Relaxed structures from a DFT study of the reaction SiH4* → SiH3* + H* on Mo(110) precovered with 4.5 N(CH3)2 per nm²

They can include metastable forms and reference structures, such as a clean host or a free molecule. Learned potentials proposed many of the starting structures, and made any amorphous part.

A slab (C10H30Mo64N5), relaxed in rev-vdW-DF2 with the first 32 atoms held:
109
Lattice="10.9074 0 0 -3.6358 10.2836 0 0 0 25" pbc="T T F"
Mo 0 0 6
Mo 2.727 0 6
Mo 5.454 0 6
Mo 8.181 0 6
Mo -0.909 2.571 6
Mo 1.818 2.571 6
Mo 4.545 2.571 6
Mo 7.272 2.571 6
Mo -1.818 5.142 6
Mo 0.909 5.142 6
Mo 3.636 5.142 6
Mo 6.363 5.142 6
Mo -2.727 7.713 6
Mo 0 7.713 6
Mo 2.727 7.713 6
Mo 5.454 7.713 6
Mo 0.909 1.285 8.226
Mo 3.636 1.285 8.226
Mo 6.363 1.285 8.226
Mo 9.089 1.285 8.226
Mo 0 3.856 8.226
Mo 2.727 3.856 8.226
Mo 5.454 3.856 8.226
Mo 8.181 3.856 8.226
Mo -0.909 6.427 8.226
Mo 1.818 6.427 8.226
Mo 4.545 6.427 8.226
Mo 7.272 6.427 8.226
Mo -1.818 8.998 8.226
Mo 0.909 8.998 8.226
Mo 3.636 8.998 8.226
Mo 6.363 8.998 8.226
Mo 4.56 2.577 10.405
Mo 7.231 2.591 10.449
Mo -1.815 5.141 10.441
Mo 0.914 5.148 10.439
Mo 3.678 5.122 10.444
Mo 6.374 5.15 10.421
Mo -0.017 7.711 10.429
Mo 8.168 7.72 10.437
Mo 0.028 0.005 10.456
Mo 2.717 0.009 10.486
Mo -0.889 2.556 10.484
Mo 1.817 2.562 10.526
Mo 2.717 7.727 10.473
Mo 5.429 7.744 10.486
Mo 1.834 10.265 10.5
Mo 4.56 10.278 10.489
Mo 6.287 1.348 12.547
Mo 9.089 1.271 12.526
Mo 2.846 3.859 12.531
Mo 1.789 6.422 12.514
Mo 4.588 6.353 12.538
Mo -1.813 8.946 12.536
Mo -0.079 3.896 12.618
Mo 8.101 3.863 12.564
Mo -0.932 6.393 12.572
Mo 7.261 6.381 12.553
Mo 6.357 8.963 12.65
Mo 3.594 1.191 12.69
Mo 0.953 8.995 12.676
Mo 3.659 8.921 12.887
Mo 0.973 1.51 12.976
Mo 5.462 3.823 13.166
N 2.406 0.796 14.538
N 2.125 8.79 14.503
N 5.252 8.92 14.506
H -2.351 9.183 14.46
N 0.31 3.117 14.564
H 2.253 6.643 14.651
H 2.155 4.182 14.815
H 5.49 6.823 14.801
H 8.507 0.682 14.86
H 9.231 2.45 14.875
H 5.642 0.566 15.009
C -1.588 9.762 15.073
N 5.498 3.844 15.156
H 7.054 2.43 15.315
C 1.186 4.02 15.325
C 2.016 7.543 15.267
H -0.722 9.117 15.303
H 3.253 2.538 15.38
C -0.854 2.92 15.433
H 0.698 5.008 15.422
C 5.545 7.77 15.368
C 5.348 10.104 15.362
H 3.964 5.258 15.475
C 2.026 9.863 15.499
H 10.036 0.066 15.596
C 2.83 1.584 15.702
H 1.007 7.423 15.704
H -1.236 3.894 15.799
H 6.571 7.83 15.787
C 6.44 3.075 15.957
C 4.675 4.647 16.045
H -2.177 9.88 16.009
H 2.756 7.509 16.092
H 1.101 9.756 16.094
H 4.838 7.72 16.22
H 2.867 9.823 16.213
H 3.611 1.05 16.269
H -0.603 2.295 16.316
H 1.397 3.646 16.345
H 4.818 9.961 16.325
H 1.983 1.747 16.396
H 7.114 3.75 16.523
H 5.904 2.441 16.694
H 4.108 4.002 16.749
H 5.305 5.317 16.662
